Relaxed structures: amorphous In68Si19W13 oxide

A learned potential made each cell by melting and quenching, and DFT then relaxed it at 0 K.

A cell of the glass, with its volume free (In24O65Si7W5), relaxed in r2SCAN+rVV10:
101
Lattice="11.153 0 0 0 11.153 0 0 0 11.153" pbc="T T T"
W 2.873 3.611 0.647
Si 8.558 3.684 0.727
In 0.224 5.908 0.806
In 2.049 9.031 0.826
O 0.081 9.749 0.829
O 10.05 4.267 1.106
O 8.751 2.108 1.23
O 7.375 4.57 1.337
O 2.143 6.971 1.281
O 9.86 7.209 1.255
In 5.756 5.706 1.392
In 10.892 2.335 1.665
O 4.017 4.545 1.714
O 3.633 10.06 1.678
O 1.904 2.734 2.014
O 6.227 10.194 1.958
Si 10.808 10.04 2.362
O 4.327 1.493 2.485
O 10.95 0.442 2.828
O 9.378 9.463 2.822
O 4.748 6.943 2.876
W 4.654 10.956 2.868
O 0.675 5.483 2.97
O 7.313 7.643 2.986
O 0.819 9.102 3.099
In 2.653 6.265 3.217
In 9.362 7.177 3.19
In 7.536 9.844 3.643
O 10.902 2.992 3.704
In 3.027 2.595 3.85
O 9.494 5.198 3.947
O 6.372 5.159 3.989
O 6.213 0.235 4.129
Si 11.036 4.583 4.088
O 3.182 4.602 4.301
W 6.024 6.976 4.268
O 3.667 10.58 4.304
Si 0.751 8.674 4.698
In 11.023 1.148 4.822
O 5.759 8.738 4.815
O 2.09 7.732 4.923
O 10.488 7.863 4.886
O 1.876 1.507 5.146
O 4.545 2.324 5.3
In 8.053 4.769 5.331
O 8.641 1.847 5.447
In 6.505 1.761 5.517
O 0.497 4.775 5.535
O 7.68 6.832 5.468
O 0.734 10.084 5.511
O 4.754 6.489 5.656
O 8.121 9.838 5.656
In 4.549 4.356 5.877
In 2.601 10.982 6.101
O 6.554 3.812 6.407
In 8.992 8.172 6.5
In 6.155 9.728 6.619
O 10.879 2.017 6.744
In 3.291 7.532 6.732
Si 9.298 2.349 6.877
O 9.127 3.997 6.978
O 3.993 9.539 6.983
O 6.348 0.541 7.266
In 0.956 3.848 7.285
O 3.08 4.158 7.338
O 7.159 8.332 7.797
O 10.343 7.731 7.897
O 1.867 6.981 8.139
O 1.916 10.943 8.053
O 8.563 1.829 8.207
O 4.696 7.116 8.373
In 7.551 3.894 8.491
O 0.043 5.166 8.554
Si 0.274 6.751 8.595
Si 5.92 1.152 8.743
O 5.789 2.787 8.726
O 4.33 0.803 8.826
O 1.543 2.34 8.776
O 7.156 5.878 8.849
In 3.645 2.918 8.891
O 10.565 11.032 9.027
In 3.595 10.039 9.129
W 6.362 7.426 9.279
W 0.928 0.689 9.466
O 5.533 9.318 9.632
In 3.292 6.558 9.947
O 6.805 0.706 10.014
O 3.732 4.604 10.218
O 0.137 7.244 10.188
O 2.827 8.497 10.188
In 8.958 1.203 10.276
O 8.431 3.429 10.275
O 7.672 8.037 10.489
O 2.015 10.977 10.61
In 9.757 8.599 10.822
O 11.083 1.598 10.853
O 5.356 6.807 10.86
O 3.491 2.192 10.955
O 1.386 4.376 11.146
In 6.778 10.028 11.114
O 8.796 10.418 11.109

A cell of the glass, with its volume free (In24O62Si7W4), relaxed in r2SCAN+rVV10:
97
Lattice="10.8588 0 0 0 10.8588 0 0 0 10.8588" pbc="T T T"
In 7.399 10.752 0.131
O 3.226 1.495 0.288
O 6.296 1.642 0.305
O 5.792 9.488 0.319
O 8.535 3.682 0.499
O 3.379 8.374 0.455
O 0.386 9.939 0.491
In 9.86 8.221 0.557
O 7.99 7.349 0.899
O 1.781 6.309 1.022
W 4.682 2.055 1.137
O 10.731 2.716 1.619
O 8.501 10.315 1.773
In 4.329 9.39 1.942
O 10.269 5.58 2.102
O 5.421 7.337 2.218
O 4.918 0.701 2.314
O 4.486 3.343 2.376
W 7.114 6.831 2.358
O 7.144 5.071 2.486
O 10.675 8.06 2.5
In 9.095 3.991 2.645
W 1.086 6.247 2.681
O 7.988 2.057 2.783
In 0.649 9.949 2.803
O 2.607 10.433 2.887
Si 8.584 0.519 2.964
O 1.94 4.747 3.199
O 2.328 7.523 3.317
O 10.139 0.611 3.466
O 7.876 7.616 3.81
O 4.804 9.394 4.012
In 3.609 3.98 4.149
O 7.751 10.833 4.268
In 3.76 0.425 4.392
O 0.217 6.209 4.486
In 7.008 2.533 4.597
O 8.503 4.152 4.628
O 2.513 2.221 4.659
In 3.644 7.76 4.901
In 9.768 7.725 4.951
O 0.132 9.459 4.995
In 6.56 9.247 5.131
O 5.441 1.246 5.309
O 5.475 3.815 5.289
O 3.467 5.548 5.526
In 9.616 0.135 5.577
O 5.564 7.412 5.64
O 8.44 1.929 6.037
Si 1.545 2.35 6.019
O 0.659 3.738 6.043
O 8.433 9.032 6.049
In 1.452 5.823 6.129
O 0.661 0.993 6.239
O 2.167 7.818 6.316
O 3.45 10.297 6.344
In 5.551 5.555 6.44
In 9.401 4.452 6.451
O 9.98 6.492 6.731
In 1.378 9.663 6.754
In 4.94 2.307 7.047
O 2.715 2.434 7.164
O 6.016 9.948 7.212
O 7.512 5.46 7.262
Si 8.393 1.887 7.672
Si 4.45 10.19 7.679
O 9.037 0.356 7.816
O 10.514 8.744 7.828
O 4.921 4.217 8.017
In 7.957 9.189 8.027
O 0.99 6.085 8.135
O 6.859 2.093 8.207
O 9.224 3.191 8.19
Si 10.534 7.142 8.284
O 4.355 0.792 8.454
O 3.87 9.017 8.645
Si 7.592 6.201 8.733
O 6.689 7.591 8.674
O 1.514 10.564 8.724
In 2.448 1.703 9.128
O 9.114 6.699 9.063
O 2.727 3.844 9.518
Si 4.228 4.486 9.48
In 10.362 10.842 9.534
O 3.963 6.072 9.712
O 0.49 1.852 9.81
O 6.887 5.319 9.847
O 0.408 7.566 9.916
O 8.721 9.476 9.938
In 7.063 3.285 9.975
In 1.685 5.636 10.004
In 5.026 7.9 10.019
In 1.953 9.081 10.127
O 8.903 1.411 10.305
O 10.852 4.463 10.257
O 5.01 3.598 10.601
W 10.173 2.935 10.824

A cell of the glass, with its volume free (In24O63Si6W5), relaxed in r2SCAN+rVV10:
98
Lattice="10.9316 0 0 0 10.9316 0 0 0 10.9316" pbc="T T T"
O 1.444 0.978 0.099
O 2.081 3.825 0.148
O 5.039 4.607 0.282
O 5.673 9.705 0.401
In 7.724 8.813 0.454
In 8.506 3.048 0.637
O 10.373 3.795 0.719
O 9.478 7.569 0.859
In 3.711 8.514 0.927
O 1.996 6.788 1.051
W 0.369 7.709 1.229
O 7.504 4.875 1.408
O 4.398 1.514 1.494
O 6.767 2.344 1.463
In 6.126 0.38 1.898
O 10.05 0.829 1.922
In 2.487 0.894 1.893
In 1.167 4.349 1.964
O 7.065 7.443 2.059
O 7.833 10.163 2.06
In 5.58 4.194 2.288
O 10.886 6.022 2.31
In 8.775 6.151 2.427
O 3.125 9.856 2.355
O 3.411 4.583 2.584
O 4.421 7.414 2.582
O 0.447 8.761 2.626
O 1.31 2.464 2.772
Si 5.924 7.552 3.194
W 10.717 1.341 3.412
O 9.856 2.971 3.604
O 1.295 0.258 3.703
O 6.702 0.74 3.983
In 3.528 5.983 4.003
O 5.95 6.103 4.037
O 6.073 8.923 4.05
In 1.99 9.224 4.043
O 5.468 3.21 4.136
In 8.109 9.815 4.126
O 9.009 7.938 4.216
O 8.848 5.448 4.479
O 9.669 0.244 4.628
O 2.109 7.211 4.767
W 6.332 2.047 5.178
Si 9.131 6.821 5.35
In 9.87 3.859 5.434
O 3.418 9.759 5.631
O 7.989 2.569 5.693
O 0.376 1.979 5.868
O 4.042 5.343 5.96
O 0.871 9.553 6.015
In 5.466 9.769 5.994
O 0.955 4.416 6.069
In 6.181 5.881 6.155
O 10.471 6.669 6.241
O 5.386 1.017 6.29
O 7.576 9.812 6.27
In 10.45 0.177 6.591
O 8.054 6.739 6.621
O 2.964 2.954 6.671
In 1.629 6.393 6.688
O 5.546 7.787 6.674
Si 1.318 2.975 6.8
O 5.932 3.605 6.776
Si 2.302 9.606 6.833
O 9.174 4.416 7.327
W 4.159 4.114 7.531
O 2.521 8.146 7.607
O 8.662 1.089 7.797
O 2.31 10.845 7.83
In 7.777 2.966 7.941
In 7.492 8.731 8.085
W 9.674 6.17 8.216
O 0.834 2.769 8.292
O 2.991 5.387 8.298
O 5.542 5.549 8.277
In 4.448 7.511 8.392
O 9.434 7.938 8.425
O 5.406 9.491 8.524
O 0.456 5.995 8.606
O 10.565 10.686 8.656
O 4.206 3.156 9.009
Si 9.154 0.403 9.218
O 8.826 5.548 9.647
O 5.607 0.851 9.674
O 8.166 10.146 9.707
In 1.503 10.416 9.661
O 7.139 3.431 9.822
O 6.953 7.582 9.834
Si 5.039 10.321 9.89
O 9.44 1.626 10.233
In 6.711 5.561 10.222
In 0.512 2.666 10.282
O 3.477 9.969 10.259
O 4.151 7.154 10.367
In 3.134 5.417 10.588
In 5.271 2.532 10.711
O 0.779 8.798 10.781

A cell of the glass, with its volume free (In24O62Si7W4), relaxed in r2SCAN+rVV10:
97
Lattice="10.8488 0 0 0 10.8488 0 0 0 10.8488" pbc="T T T"
O 7.738 3.318 0.149
O 0.99 7.28 0.173
W 2.392 10.101 0.234
O 10.371 5.162 0.352
In 2.363 3.062 0.648
O 8.889 0.931 1.063
O 2.186 5.169 1.097
Si 0.746 5.922 1.056
In 4.029 6.406 1.068
O 5.768 8.033 1.359
In 10.259 8.386 1.427
O 1.081 9.791 1.351
O 3.848 10.288 1.507
W 4.982 1.157 1.791
O 5.398 5.119 1.959
O 7.416 9.764 1.962
O 1.043 2.247 2.079
In 8.421 3.006 2.119
O 3.677 2.236 2.173
O 6.319 2.245 2.181
O 8.456 7.316 2.185
Si 7.086 8.182 2.34
Si 8.592 10.82 2.297
O 0.303 6.601 2.538
O 3.149 7.562 2.542
O 10.152 3.904 2.852
O 9.819 9.923 2.892
In 4.485 8.985 3.177
O 5.295 0.134 3.347
O 8.241 1.089 3.444
O 2.005 4.366 3.621
W 0.902 2.934 3.728
O 7.689 4.413 3.659
In 9.382 5.689 3.683
O 6.358 8.037 3.811
In 2.277 6.367 3.919
In 5.651 4.605 3.95
O 2.172 1.893 4.532
O 10.457 1.88 4.697
In 6.651 0.797 4.833
O 4.233 5.924 4.833
In 9.653 0.011 4.958
O 3.43 9.406 4.965
O 9.083 7.075 5.181
O 7.838 9.956 5.237
O 5.452 2.839 5.255
O 0.029 4.38 5.303
O 1.424 6.889 5.666
In 7.333 8.095 5.89
In 3.518 2.023 6.051
O 5.085 0.407 6.214
O 8.085 1.66 6.195
O 0.082 9.883 6.233
In 9.595 3.096 6.271
In 10.532 7.877 6.406
In 4.343 6.699 6.733
O 5.395 8.607 6.671
W 3.891 9.82 6.655
O 2.854 3.789 6.814
O 6.464 6.316 6.802
In 1.276 5.165 6.877
O 2.596 0.264 7.08
O 7.993 4.204 7.074
In 6.479 2.625 7.161
O 2.984 8.463 7.497
O 0.235 2.038 7.604
O 8.737 8.306 7.698
Si 7.097 5.287 7.883
In 0.587 0.029 7.983
O 0.355 6.9 8.139
O 10.525 4.394 8.203
O 3.031 5.955 8.201
O 4.495 1.988 8.259
O 5.844 4.322 8.376
In 3.683 3.975 8.733
O 6.83 1.272 8.77
O 4.701 10.222 8.79
Si 0.268 3.044 8.931
O 9.495 10.583 8.977
Si 8.709 9.135 9.123
Si 5.279 0.846 9.152
O 7.77 5.864 9.224
In 2.045 7.586 9.178
O 1.737 3.409 9.507
In 9.78 6.14 9.491
O 1.47 9.698 9.461
O 7.229 9.464 9.666
In 8.487 1.45 9.988
O 10.279 2.368 10.08
O 5.144 6.398 10.138
In 5.529 8.48 10.067
O 9.461 8.197 10.272
O 3.43 8.478 10.588
O 2.466 0.98 10.712
O 4.219 3.731 10.683
O 5.301 0.975 10.8
In 6.154 4.584 10.821

A cell of the glass, with its volume free (In24O65Si7W5), relaxed in r2SCAN+rVV10:
101
Lattice="10.8497 0 0 0 10.8497 0 0 0 10.8497" pbc="T T T"
In 1.474 2.057 0.027
In 6.91 4.22 0.099
Si 9.353 8.626 0.098
O 4.681 4.37 0.235
Si 3.211 8.195 0.303
O 5.619 10.259 0.303
O 2.234 6.965 0.656
In 6.304 8.088 0.745
O 3.311 1.392 0.783
O 10.209 7.51 0.959
In 8.788 0.955 1.101
O 2.102 3.683 1.318
In 10.103 5.422 1.31
O 9.029 9.707 1.255
O 7.68 2.705 1.425
O 6.718 6.063 1.378
O 3.418 9.056 1.642
In 4.119 3.082 1.834
In 4.268 10.828 1.906
O 10.442 3.49 2.166
O 6.541 8.957 2.563
O 0.671 9.975 2.57
Si 5.939 5.791 2.789
O 4.541 6.599 2.838
In 10.441 8.265 2.929
O 1.517 1.601 3.004
O 5.763 4.185 2.994
O 7.876 0.489 3.094
O 4.977 1.541 3.075
W 1.104 3.532 3.135
O 1.283 5.381 3.113
O 9.385 6.228 3.155
In 6.981 2.409 3.383
Si 7.527 9.798 3.511
Si 1.172 0.143 3.678
O 3.157 3.662 3.842
O 6.952 6.429 3.989
O 8.604 3.721 4.108
In 3.076 5.848 4.147
O 8.898 9.107 4.109
O 2.559 10.421 4.397
W 8.544 5.383 4.648
O 0.634 7.789 4.72
O 0.533 3.323 4.811
O 0.1 0.388 4.882
O 6.569 9.746 4.877
In 4.291 2.557 5.225
In 5.719 7.837 5.184
O 6.418 2.283 5.443
O 4.62 6.134 5.469
O 9.948 5.656 5.69
O 4.478 0.542 5.8
Si 3.369 10.213 5.785
O 1.834 5.735 5.888
O 4.027 8.77 6.033
In 9.616 10.007 5.961
O 7.333 5.033 6.092
In 0.135 2.001 6.367
W 0.548 7.062 6.417
In 6.463 0.259 6.472
O 8.928 1.685 6.572
O 2.256 2.136 6.845
O 9.787 8.027 6.778
O 4.25 3.747 6.982
In 7.531 3.193 7.135
O 2.578 10.484 7.193
In 5.419 5.511 7.277
O 1.62 8.186 7.312
O 8.028 9.958 7.315
O 6.177 7.501 7.364
In 2.195 4.437 7.495
O 10.704 0.071 7.56
O 0.196 3.63 7.8
Si 2.725 1.065 8.001
O 0.372 6.031 8.044
O 6.731 1.465 8.137
In 8.117 8.006 8.154
O 8.743 5.929 8.297
In 4.153 8.16 8.305
O 3.584 6.044 8.471
O 5.477 9.908 8.482
O 4.201 1.247 8.627
In 9.227 1.029 8.717
O 8.873 3.215 8.842
O 6.356 4.286 8.754
In 1.017 9.649 8.789
W 9.95 4.778 8.967
O 1.699 0.809 9.216
In 4.597 3.231 9.18
O 2.532 3.524 9.414
O 10.084 9.059 9.582
W 5.986 0.43 9.657
O 2.719 8.979 9.768
O 7.811 0.257 10.07
O 7.929 8.047 10.298
O 0.375 4.913 10.36
O 5.751 2.022 10.529
O 4.65 7.647 10.5
O 10.335 1.412 10.646
O 8.805 4.981 10.645
In 2.683 5.255 10.596

A cell of the glass, with its volume free (In24O63Si6W5), relaxed in r2SCAN+rVV10:
98
Lattice="10.961 0 0 0 10.961 0 0 0 10.961" pbc="T T T"
O 0.132 10.035 0.028
O 1.697 1.874 0.056
O 6.028 7.686 0.237
O 4.601 9.981 0.535
In 5.163 3.219 0.671
O 7.785 6.234 1.039
In 0.73 6.269 0.974
W 8.034 8.039 1.186
O 4.038 1.63 1.407
O 1.576 8.141 1.389
Si 2.403 1.468 1.47
O 2.222 10.812 1.66
O 10.44 0.939 1.783
In 8.372 4.295 1.83
O 10.397 5.012 1.846
O 9.675 8.056 1.898
In 0.15 9.709 2.081
O 6.511 3.29 2.217
O 7.11 9.139 2.285
O 2.247 5.995 2.504
In 4.319 10.54 2.481
O 1.93 2.452 2.644
O 3.996 8.456 2.929
O 9.524 2.946 3.156
Si 9.9 1.31 3.321
W 2.537 7.543 3.382
O 8.252 0.952 3.667
O 8.329 5.309 3.749
O 10.063 10.391 3.715
O 1.322 8.835 3.831
In 6.523 2.08 3.855
In 10.493 4.673 3.937
O 5.66 0.035 4.029
In 7.921 9.897 4.093
O 2.922 0.428 4.155
O 0.25 1.487 4.488
W 2.502 2.355 4.483
O 4.256 2.708 4.551
O 8.271 7.857 4.574
O 1.722 4.036 4.683
O 6.016 6.338 4.802
Si 7.617 6.336 4.775
O 0.199 6.52 4.861
O 3.092 6.835 4.963
In 0.875 10.501 5.151
O 6.894 3.123 5.557
In 4.315 10.488 5.674
O 10.278 4.004 5.948
In 1.622 5.652 6.11
In 9.795 7.71 6.074
O 7.512 10.06 6.15
O 2.173 1.875 6.221
O 8.245 6.022 6.282
O 10.269 9.796 6.321
In 4.822 6.401 6.447
O 2.44 9.867 6.367
In 8.393 3.955 6.737
O 4.844 8.644 6.695
O 9.372 1.519 6.773
In 5.331 2.835 6.839
In 0.322 2.518 6.922
O 4.892 0.882 7.12
O 4.262 4.481 7.088
W 8.812 10.863 7.368
O 2.919 6.511 7.585
O 0.005 6.69 7.577
In 6.727 8.541 7.664
O 1.281 4.371 7.834
In 2.877 8.556 7.881
O 8.769 8.584 7.876
O 6.108 6.619 8.246
O 7.395 0.421 8.316
O 7.084 3.239 8.255
O 9.622 4.374 8.686
O 0.827 1.667 8.771
O 9.888 10.77 8.845
In 3.209 4.757 8.938
W 0.004 5.49 8.912
In 5.204 0.521 9.126
O 3.474 2.634 9.146
O 1.249 8.607 9.102
O 5.842 9.533 9.296
O 3.033 0.124 9.466
Si 2.292 1.593 9.459
In 10.203 8.764 9.459
Si 7.481 2.768 9.779
O 3.721 8.152 9.885
O 8.874 2.171 10.222
O 1.434 5.212 10.184
In 6.356 5.892 10.153
O 10.303 6.67 10.194
O 6.162 1.89 10.312
Si 5.074 8.784 10.525
In 10.455 1.026 10.602
O 4.568 4.869 10.557
O 8.375 8.878 10.621
O 7.324 4.119 10.731
In 2.226 9.459 10.78
